Relaxed structures: amorphous As36Ge27Te37

A learned potential made each cell by melting and quenching, and DFT then relaxed it at 0 K.

A cell of the glass, with its volume free (As36Ge27Te37), relaxed in r2SCAN+rVV10:
100
Lattice="14.3086 0 0 0 14.3086 0 0 0 14.3086" pbc="T T T"
Te 12.554 0.467 0.1
As 11.93 11.432 0.105
Te 0.032 4.249 0.203
Ge 8.829 5.984 0.314
As 11.21 6.454 0.258
Ge 0.92 9.475 0.326
Te 5.907 13.592 0.296
Te 4.37 10.312 1.227
As 10.893 2.051 1.4
Ge 11.998 4.387 1.401
Te 8.194 8.305 1.571
Te 7.815 4.01 1.69
As 0.64 7.491 1.884
As 4.101 7.714 1.897
As 0.626 11.451 1.858
Te 4.915 2.439 2.645
Ge 5.67 14.212 2.839
Te 13.16 9.077 2.91
Te 0.491 1.79 3.111
As 2.655 10.99 3.202
Ge 6.174 8.003 3.287
Te 8.793 13.385 3.292
Ge 12.173 1.399 3.446
As 3.143 13.42 3.612
As 2.35 7.74 3.703
As 12.596 4.743 3.763
Te 3.149 5.147 3.845
Te 12.382 13.118 3.911
Ge 12.158 7.164 4.497
Te 9.989 9.381 4.519
Te 5.992 10.466 4.487
As 10.318 4.16 4.607
Ge 0.679 13.807 4.57
As 7.014 6.203 4.718
Ge 1.854 3.071 5.139
Te 7.162 2.391 5.295
Ge 8.481 11.48 5.321
Ge 9.175 0.686 5.369
As 11.247 2.107 5.614
As 4.655 13.446 5.612
Ge 8.666 7.609 5.938
Te 0.057 7.091 6.084
As 5.252 5.582 6.345
Te 1.559 10.727 6.491
Ge 0.413 4.51 6.627
As 0.487 0.68 6.803
As 4.071 1.315 6.826
Te 10.513 5.809 6.757
Ge 5.662 9.641 6.986
Te 3.919 7.701 7.149
Ge 3.284 12.452 7.379
Te 8.989 13.467 7.478
Te 12.073 9.8 7.704
Ge 7.304 2.511 7.891
Te 8.011 9.081 7.998
Te 13.138 13.567 8.221
As 2.352 0.26 8.304
Te 12.905 3.734 8.407
Ge 12.853 7.312 8.442
Ge 14.141 11.152 8.401
As 5.389 11.613 8.413
Te 2.382 4.482 8.45
As 5.744 0.806 8.625
Te 9.632 1.693 8.736
Te 6.859 4.992 8.672
Ge 9.606 4.73 9.195
Te 0.949 7.895 9.761
Ge 0.466 4.301 10.273
As 4.482 10.274 10.269
As 5.782 8.129 10.381
As 9.37 11.007 10.435
Te 10.306 7.017 10.483
As 0.76 10.346 10.604
Ge 5.01 1.939 10.721
As 7.562 12.607 11.069
As 10.568 13.062 11.109
Te 0.834 1.874 11.257
As 12.766 10.061 11.348
Te 4.043 4.372 11.376
Te 3.728 14.017 11.49
Te 7.399 2.097 11.867
Te 11.107 3.355 11.893
Ge 0.24 6.216 12.071
Ge 11.952 5.85 12.225
Te 3.866 7.411 12.171
As 5.738 11.35 12.164
As 12.639 12.378 12.212
Ge 6.974 9.213 12.314
As 9.424 9.542 12.432
As 7.409 5.902 12.59
Ge 13.311 2.439 12.925
As 9.001 13.337 13
Ge 2.851 10.293 13.162
Ge 6.588 3.828 13.662
As 12.913 9.226 13.681
As 6.08 7.544 13.895
As 3.585 0.302 14.034
Te 1.565 12.651 13.954
Te 4.081 3.387 14.215
As 9.447 11.212 14.23

A cell of the glass, with its volume free (As36Ge27Te37), relaxed in r2SCAN+rVV10:
100
Lattice="14.4709 0 0 0 14.4709 0 0 0 14.4709" pbc="T T T"
Te 13.35 13.827 0.063
As 13.482 6.618 0.341
Ge 13.72 4.162 0.432
Te 9.462 0.317 1.259
As 5.808 2.138 1.328
Ge 13 11.462 1.285
Te 1.268 2.617 1.605
Ge 2.593 11.219 1.587
Ge 6.884 14.343 1.559
As 7.419 7.45 1.785
As 11.76 7.853 1.836
As 11.983 3.154 1.876
Ge 13.438 1.128 1.95
As 7.664 3.617 2.003
Ge 9.704 6.49 2.022
Ge 7.472 10.168 1.991
Te 3.191 13.773 1.977
Ge 4.256 5.307 2.346
Ge 10.627 11.57 2.269
Te 4.338 9.627 2.717
Te 0.421 10.717 2.958
Ge 9.601 2.415 3.076
Te 1.97 6.362 3.189
Te 4.419 2.817 3.437
As 6.013 6.601 3.592
Te 6.995 12.694 3.559
Te 9.639 9.58 3.708
Ge 0.819 4.092 3.769
Ge 9.643 13.5 3.777
As 12.723 0.125 4.048
As 12.82 4.186 3.969
As 7.072 4.425 4.241
Te 9.598 5.274 4.331
Ge 2.979 10.263 5.052
As 0.447 14.02 5.11
As 12.331 2.216 5.388
Te 8.914 1.501 5.535
As 13.052 10.625 5.629
Te 1.913 3.328 6.013
Te 6.333 0.548 6.068
Te 3.688 12.721 6.07
As 11.459 7.623 6.212
Ge 0.048 1.605 6.42
Te 4.547 8.568 6.464
As 7.497 10.944 6.526
Te 13.962 6.47 6.64
As 0.663 9.591 6.66
Ge 13.886 12.601 6.835
Te 9.452 12.533 7.115
As 11.713 9.66 7.458
Te 7.753 6.883 7.625
Ge 5.541 11.911 7.747
As 1.284 11.637 8.105
Ge 10.284 6.708 8.177
As 12.303 13.957 8.2
Te 5.008 3.052 8.271
As 2 6.176 8.288
Ge 7.395 9.34 8.434
As 13.814 8.503 8.476
Te 11.456 4.391 8.62
Ge 6.581 1.01 8.666
As 4.93 9.706 8.795
As 9.087 1.084 9.048
Te 14.133 1.213 8.952
Ge 9.943 11.92 9.64
As 0.504 4.756 9.672
As 1.633 8.061 9.756
As 5.875 13.314 9.777
Te 3.312 13.756 9.944
Te 14.225 10.97 10.181
Ge 9.96 3.06 10.343
As 12.232 12.702 10.327
Te 10.699 8.178 10.356
As 8.743 9.902 10.479
Te 5.183 6.387 10.573
Ge 4.461 3.893 10.673
Te 7.904 4.529 11.013
Te 9.022 13.971 11.117
As 0.076 6.731 11.178
Ge 2.132 3.995 11.373
Ge 3.72 8.242 11.882
Te 5.77 2.13 12.142
Ge 3.627 0.59 12.176
Te 11.454 1.873 12.186
Te 1.327 1.738 12.451
As 13.251 3.789 12.486
As 8.463 6.437 12.72
As 11.978 5.918 12.948
As 1.336 5.648 13.02
Te 5.84 9.159 13.34
Te 2.4 11.229 13.432
Te 13.211 10.049 13.496
Te 6.434 12.995 13.822
Ge 3.848 13.362 13.946
As 2.909 7.213 14.018
Ge 6.427 6.751 14.104
As 11.037 8.691 14.051
Te 9.896 4.815 14.321
As 4.435 5.307 14.307
Te 9.437 10.791 14.438

A cell of the glass, with its volume free (As36Ge27Te37), relaxed in r2SCAN+rVV10:
100
Lattice="14.4017 0 0 0 14.4017 0 0 0 14.4017" pbc="T T T"
Te 7.138 3.474 0.116
As 8.27 14.377 0.236
Te 4.271 10.479 0.625
As 6.857 10.597 0.558
Te 11.304 2.085 0.806
Te 12.289 10.23 1.001
Ge 2.107 14.052 1.108
Te 4.714 14.278 1.076
Te 1.282 5.928 1.267
As 11.648 6.987 1.468
Ge 11.327 12.615 1.643
Ge 1.41 8.626 1.758
As 0.988 11.907 1.888
As 1.014 1.774 1.977
Te 9.749 5.234 1.994
Te 4.078 8.463 2.493
Ge 13.534 6.083 2.668
Te 4.508 4.271 2.824
Ge 13.43 13.15 2.828
Te 9.077 12.558 2.921
Ge 11.652 8.895 3.238
Te 8.75 9.153 3.205
Ge 2.84 2.407 3.491
As 14.296 0.751 3.934
Ge 8.93 6.625 4.005
As 2.155 11.757 4.046
As 3.823 0.271 4.145
Te 0.175 8.223 4.2
Te 10.09 3.178 4.515
Te 13.262 4.336 4.549
Te 5.61 11.668 4.942
Ge 5.944 3.821 4.957
As 6.73 6.134 5.031
Te 12.527 11.93 4.991
Te 7.292 1.601 5.083
As 5.917 9.05 5.112
As 1.715 13.907 5.18
Ge 0.363 10.728 5.416
As 1.259 5.183 5.536
As 1.916 2.847 5.714
As 9.457 9.533 5.837
Te 8.143 12.484 5.772
Te 10.779 7.081 5.859
Te 3.551 8.101 5.969
As 4.95 0.755 6.27
As 4.162 3.058 6.653
Te 11.096 2.786 7.078
Te 10.87 0.058 7.157
As 7.891 6.512 7.193
As 7.419 8.952 7.16
Te 0.211 4.914 7.938
Ge 0.88 10.927 7.941
As 3.389 10.668 8.176
Te 10.911 10.676 8.333
Ge 3.934 7.147 8.366
Te 14.328 8.603 8.512
Te 7.06 12.99 8.519
Ge 8.969 0.273 8.95
Te 7.838 2.653 9.041
Te 6.091 5.893 9.058
Ge 3.866 3.18 9.22
Ge 2.467 5.33 9.173
Te 1.671 1.593 9.434
As 14.375 12.83 9.385
As 5.627 1.282 9.48
As 9.837 5.538 9.719
As 11.98 6.792 9.838
As 3.732 8.991 9.956
Te 3.904 12.488 10.037
Ge 11.993 12.301 10.226
Ge 10.949 9.017 10.329
Ge 1.465 8.296 10.59
Ge 8.906 7.732 10.746
Te 6.966 9.694 10.709
Te 11.631 2.191 10.788
Ge 10.155 14.068 11.055
As 14.151 4.561 11.205
Ge 1.581 12.144 11.166
As 1.802 5.983 11.471
As 8.408 11.967 11.469
As 10.407 4.39 11.873
Ge 5.774 1.197 11.974
Ge 1.983 1.844 11.977
As 11.987 10.514 11.99
As 12.381 5.995 12.176
Ge 7.075 5.264 12.487
Te 1.097 9.963 12.579
As 8.076 1.7 12.817
Te 4.146 3.023 12.943
As 4.829 13.502 12.939
Te 13.482 13.704 13.017
As 1.641 13.963 12.983
Ge 12.792 1.849 13.201
As 0.382 3.28 13.234
Ge 6.8 8.79 13.237
As 9.917 11.07 13.225
Te 5.019 6.92 13.291
Te 9.001 7.2 13.348
Ge 7.025 12.581 13.43
As 10.467 13.493 13.855

A cell of the glass, with its volume free (As36Ge27Te37), relaxed in r2SCAN+rVV10:
100
Lattice="14.3544 0 0 0 14.3544 0 0 0 14.3544" pbc="T T T"
As 1.92 7.045 0.043
As 11.109 1.787 0.265
As 3.751 5.288 0.295
As 6.869 8.075 0.433
Ge 9.07 3.159 0.723
As 2.283 3.398 0.933
Te 10.499 10.579 1.12
Te 13.125 4.202 1.335
Ge 11.789 6.326 1.361
Te 2.239 14.039 1.48
Ge 7.428 1.618 1.776
As 3.907 9.952 1.812
Ge 3.924 1.768 1.986
As 8.926 13.989 1.992
Te 9.358 5.282 2.254
Ge 6.174 10.812 2.268
Te 12.822 8.504 2.46
Te 12.647 13.475 2.559
As 10.852 1.141 2.671
Te 0.546 10.821 2.697
Ge 0.303 1.113 2.847
Te 1.452 4.023 3.325
Te 3.575 7.867 3.293
As 5.601 4.561 3.548
Ge 9.554 11.483 3.647
Te 7.929 9.379 3.678
Ge 2.646 12.428 3.7
As 6.251 2.194 3.888
As 0.031 7.112 4.088
Te 5.482 12.637 4.092
Ge 1.479 9.097 4.455
Ge 3.574 4.04 4.868
As 7.251 5.776 4.991
As 11.493 10.519 5.043
Te 1.57 0.191 5.142
Ge 12.328 12.804 5.086
As 8.338 2.194 5.286
Te 10.387 7.138 5.367
Ge 5.061 10.053 5.495
As 10.621 0.037 5.818
As 8.761 12.818 5.891
Te 12.846 3.944 6.002
Ge 12.868 6.607 5.988
As 5.882 7.285 6.404
As 7.202 0.318 6.539
Te 2.616 5.813 6.544
Te 2.502 10.374 6.503
Te 4.274 2.035 6.583
As 14.298 13.016 6.553
As 8.026 4.19 6.69
As 10.611 10.923 7.316
Ge 9.898 8.563 7.46
Ge 5.851 3.827 7.74
As 13.351 0.634 7.754
Te 6.311 10.784 7.834
Ge 7.482 8.477 7.866
As 4.71 5.999 8.146
As 11.136 14.003 8.182
Te 13.135 10.443 8.347
As 13.506 6.977 8.368
Te 2.165 2.825 8.536
Ge 12.753 4.628 8.51
As 10.197 1.845 8.821
Ge 7.923 0.883 8.89
Te 3.668 12.993 9.161
Ge 11.303 7.627 9.291
Te 10.323 5.158 9.602
Ge 1.936 0.475 9.847
As 14.009 13.931 9.848
Te 6.315 2.652 9.985
As 14.228 3.454 10.099
Te 2.683 8.004 10.123
Te 7.561 7.522 10.308
Ge 12.024 9.645 10.611
Te 7.464 13.267 10.588
As 1.406 10.205 10.841
Ge 13.11 1.481 11.104
As 10.668 1.664 11.247
Te 10.203 11.39 11.276
As 5.046 13.555 11.337
As 6.263 9.486 11.489
Ge 1.953 6.347 12.02
Ge 10.837 4.17 12.108
Te 3.692 4.419 12.119
Te 13.924 5.11 12.066
Te 2.269 0.67 12.429
Te 13.838 9.276 12.433
Te 8.077 4.261 12.844
As 5.415 7.612 12.849
Te 2.921 11.008 12.815
As 14.16 1.182 13.315
As 8.002 9.794 13.316
Te 13.623 12.904 13.344
Te 10.905 7.32 13.358
Ge 11.035 12.418 13.65
As 9.44 14.31 13.928
Ge 3.615 8.814 14.006
Te 5.626 1.29 14.32
Ge 8.628 6.457 14.292
Te 6.689 11.91 14.271

A cell of the glass, with its volume free (As36Ge27Te37), relaxed in r2SCAN+rVV10:
100
Lattice="14.4782 0 0 0 14.4782 0 0 0 14.4782" pbc="T T T"
Te 8.704 5.465 0.093
Te 10.823 0.299 0.295
Te 1.461 10.525 0.409
As 14.416 8.448 0.951
As 6.702 6.772 1.232
Te 0.291 2.272 1.338
As 8.786 10.324 1.446
Ge 11.216 10.059 1.637
Te 3.377 4.329 1.656
Te 5.072 10.733 1.671
As 3.571 6.94 1.839
Te 12.637 5.887 1.891
As 3.378 14.379 1.894
As 0.887 14.237 1.965
As 10.715 2.151 2.158
Te 7.059 3.398 2.64
Ge 9.628 4.75 2.615
Te 8.169 13.473 2.608
Ge 7.742 8.483 2.738
As 1.454 7.867 2.818
Te 12.472 11.983 2.921
Ge 11.742 8.063 3.054
As 3.468 12.231 3.197
Ge 8.637 1.481 3.353
As 0.316 5.745 3.477
As 12.264 1.363 3.906
Ge 4.58 3.937 4.102
Ge 10.267 12.746 4.054
Te 9.522 7.155 4.2
Te 4.625 6.866 4.293
Ge 5.913 9.349 4.315
As 13.485 8.857 4.658
As 5.247 12.788 4.892
Te 0.867 13.871 4.856
Te 4.908 0.99 5.221
Te 11.911 3.591 5.244
Te 1.703 3.293 5.345
Te 9.486 10.733 5.544
As 10.963 0.023 5.587
As 13.81 6.57 5.632
As 8.748 1.023 5.754
Ge 2.464 0.9 6.2
Ge 11.948 10.014 6.236
As 1.694 7.001 6.32
As 12.849 12.24 6.82
Ge 10.014 2.818 6.869
Te 6.958 8.292 6.858
Te 4.12 12.078 7.176
As 4.784 4.946 7.278
Te 9.014 5.145 7.301
As 2.287 4.815 7.431
As 0.481 11.302 7.616
Te 13.78 1.871 7.866
As 6.512 12.854 8
Ge 7.781 10.498 8.24
As 11.957 8.568 8.255
Ge 1.546 0.777 8.555
Ge 5.428 6.946 8.636
Ge 1.298 7.572 8.648
As 9.427 13.89 8.741
Ge 11.43 12.432 8.871
As 14.193 9.421 9.005
As 6.05 1.172 9.059
Ge 10.327 1.699 9.122
Ge 5.284 3.563 9.318
Te 3.569 8.681 9.312
As 7.697 4.484 9.443
Ge 0.874 12.951 9.431
Te 10.455 10.093 9.721
As 2.793 2.346 9.989
Te 0.021 5.727 9.989
Ge 12.586 1.426 10.097
As 4.14 0.26 10.3
As 6.312 12.553 10.464
Ge 7.009 6.609 10.696
Te 6.653 9.985 10.65
As 9.162 3.039 10.837
Te 13.038 13.338 10.876
Ge 7.537 1.203 11.049
Te 2.631 11.863 11.043
As 8.616 13.461 11.049
As 13.505 9.673 11.533
Te 5.149 4.929 11.621
Te 10.967 6.574 11.773
Ge 13.47 7.189 11.92
Te 12.988 2.987 12.148
Ge 1.361 9.938 12.344
Te 2.039 2.423 12.519
Te 2.533 7.565 12.454
Ge 4.101 0.823 12.733
Te 6.524 1.536 13.441
As 8.845 9.427 13.622
Te 6.367 8.429 13.74
Te 11.849 10.552 13.672
As 0.545 6.636 13.827
Te 0.163 13.458 13.753
Ge 13.206 1.129 14.02
As 3.535 13.301 14.119
Ge 10.455 7.521 14.223
Te 6.109 12.839 14.448

A cell of the glass, with its volume free (As36Ge27Te37), relaxed in r2SCAN+rVV10:
100
Lattice="14.4315 0 0 0 14.4315 0 0 0 14.4315" pbc="T T T"
Te 9.172 7.519 0.004
Te 7.259 12.668 0.077
Ge 3.779 6.203 0.374
Ge 2.065 9.75 0.36
Ge 4.673 12.438 0.574
As 13.143 6.159 0.686
As 11.665 12.351 0.82
As 7.781 4.165 0.903
Ge 10.756 5.656 0.924
Ge 2.661 2.101 1.206
As 8.079 1.707 1.324
As 4.453 3.913 1.378
As 1.394 11.898 1.43
Ge 13.976 3.971 1.468
As 14.107 0.43 1.756
As 2.645 7.931 1.939
Ge 4.846 8.995 1.991
Te 10.626 10.218 1.968
As 12.441 2.19 2.314
As 8.675 7.866 2.612
Te 13.219 7.596 2.925
Ge 12.912 12.977 2.86
As 1.778 0.68 3.082
Te 6.072 1.113 3.087
Te 4.737 11.457 3.059
As 14.389 11.051 3.22
Te 1.323 4.623 3.327
Te 6.184 7.214 3.347
Ge 6.16 3.936 3.39
Te 9.745 5.573 3.367
Te 9.591 13.972 3.414
Ge 10.963 10.724 4.541
Ge 0.853 2.34 4.619
As 12.86 2.067 4.717
Ge 13.841 5.776 4.714
As 11.534 13.115 4.918
Ge 7.816 0.529 5.039
As 0.915 12.177 5.171
Te 4.405 4.136 5.385
As 12.805 9.301 5.432
As 12.033 4.23 5.547
Te 8.618 10.095 5.525
Te 2.635 10.28 5.793
Te 8.508 2.784 6.146
Te 3.253 0.206 6.537
Te 0.92 6.613 6.644
Te 6.665 13.313 6.708
As 11.387 7.769 6.759
As 13.727 11.167 6.851
Te 1.574 2.36 7.088
Ge 6.108 3.124 7.112
Te 5.159 8.588 7.121
Te 7.353 6.815 7.358
As 13.061 4.053 7.807
As 1.01 9.653 7.842
Ge 5.357 0.851 7.871
Ge 13.115 6.502 8.034
Te 9.097 10.901 8.137
Te 0.479 13.541 8.586
Ge 6.19 4.923 8.787
Ge 10.756 9 8.787
Ge 9.498 5.48 8.984
As 3.977 11.77 8.978
Te 10.971 14.035 8.968
As 11.227 3.569 9.404
Te 3.743 5.218 9.479
Ge 4.885 9.473 9.596
Ge 12.699 1.445 9.773
As 1.802 10.919 9.832
Ge 12.902 12.668 10
Te 12.805 10.098 10.059
As 5.209 0.793 10.349
Te 1.581 2.24 10.512
As 12.934 6.917 10.501
As 10.456 7.263 10.519
As 7.504 14.287 10.561
Te 7.759 4.499 10.758
Te 2.736 8.587 10.851
Te 7.05 8.756 10.859
Ge 1.651 14.109 10.897
As 4.002 13.158 11.041
Te 12.789 4.477 11.318
Ge 3.784 3.437 11.573
As 7.206 12.205 11.896
Te 9.778 11.84 12.123
As 8.485 1.379 12.193
Ge 13.971 13.329 12.191
Te 12.465 1.003 12.654
Te 5.546 7.176 12.776
Te 1.941 5.151 13.118
Te 14.375 9.361 13.329
As 3.944 10.659 13.394
Ge 10.031 14.24 13.501
As 6.614 1.238 13.807
As 5.894 3.695 13.768
Te 9.938 3.709 13.816
Te 3.286 0.11 14.036
As 0.865 2.94 14.09
As 5.878 9.351 14.196
Ge 13.905 11.793 14.211
